Relaxed point defects in Zr2TiC2 (C2/m)

Each is one defect in a periodic cell, named by the atoms that it adds and removes. Nearby atoms may have rearranged, and its site needn't be the most stable one. Unless it was free, the lattice is the bulk crystal's, which may come from another functional.

One interstitial Se atom (C32SeTi16Zr32), relaxed in r2SCAN with the lattice free:
81
Lattice="-10.429 -0.0023 -0.0108 -18.3905 -9.429 -5.9981 18.3863 -9.4472 6.0393" pbc="T T T"
Zr -22.06 -9.458 -5.479
C -16.792 -9.456 -5.364
Zr -24.036 -11.837 -4.455
Zr -24.043 -7.094 -4.482
Zr -18.814 -9.46 -4.423
C -13.769 -9.457 -4.389
C -19 -7.107 -4.373
C -19.001 -11.829 -4.342
Ti -15.734 -9.438 -3.555
Ti -20.969 -7.144 -3.559
Ti -20.978 -11.846 -3.513
Ti -13.064 -14.212 -2.382
Ti -7.87 -11.861 -2.357
Ti -13.05 -9.464 -2.423
Ti -7.855 -7.098 -2.378
Ti -13.077 -4.755 -2.391
C -15.054 -9.472 -1.621
C -15.025 -4.762 -1.567
C -15.031 -14.207 -1.55
C -9.825 -11.848 -1.541
Zr -4.794 -11.843 -1.515
Zr -9.973 -9.491 -1.451
C -9.834 -7.186 -1.541
Zr -4.78 -7.101 -1.488
Zr -4.715 -2.393 -1.457
Zr -9.984 -14.206 -1.446
Zr -9.991 -4.971 -1.426
C -12.003 -9.478 -0.568
C -6.774 -16.556 -0.491
C -12.001 -14.2 -0.504
Zr -6.757 -14.206 -0.466
Zr -11.975 -11.846 -0.538
C -6.787 -11.84 -0.523
Zr -6.769 -9.476 -0.502
C -6.788 -7.121 -0.522
Zr -1.568 -7.136 -0.468
Zr -6.749 -4.756 -0.48
C -1.573 -4.775 -0.492
C -6.743 -2.398 -0.511
Zr -1.551 -16.536 -0.413
Zr -1.635 -2.414 -0.357
C -3.681 -11.826 0.499
Zr -3.7 -9.452 0.482
C -3.641 -16.547 0.61
Zr 1.547 -16.525 0.617
Zr -3.683 -14.186 0.553
C 1.555 -14.185 0.616
Zr 1.53 -11.825 0.555
C 1.568 -9.486 0.597
Zr 1.533 -7.161 0.59
C -3.67 -7.12 0.56
Zr -3.688 -4.782 0.563
C 1.562 -4.797 0.619
C -3.647 -2.401 0.61
Zr 1.632 -2.414 0.778
Zr -5.684 -11.841 1.499
Zr -0.533 -9.473 1.542
Zr -5.686 -7.118 1.514
Zr -0.466 -14.18 1.566
C -0.621 -11.818 1.598
C 4.582 -9.476 1.604
Zr -0.458 -4.788 1.57
C 4.614 -4.777 1.634
C 4.612 -14.175 1.652
C -0.64 -7.131 1.658
Ti -2.628 -11.575 2.264
Ti 2.618 -14.163 2.488
C -2.719 -9.466 2.509
Ti 2.668 -9.501 2.475
Ti -2.606 -7.317 2.459
Ti 2.639 -4.816 2.473
Ti 0.396 -11.835 3.521
Ti 5.457 -9.489 3.555
Ti 10.534 -7.117 3.656
C 3.395 -9.485 4.448
Se 8.617 -11.904 4.467
C 8.574 -7.086 4.486
Zr 8.431 -9.343 4.624
Zr 13.635 -7.135 4.552
C 16.838 -9.483 5.545
Zr 11.652 -9.482 5.551
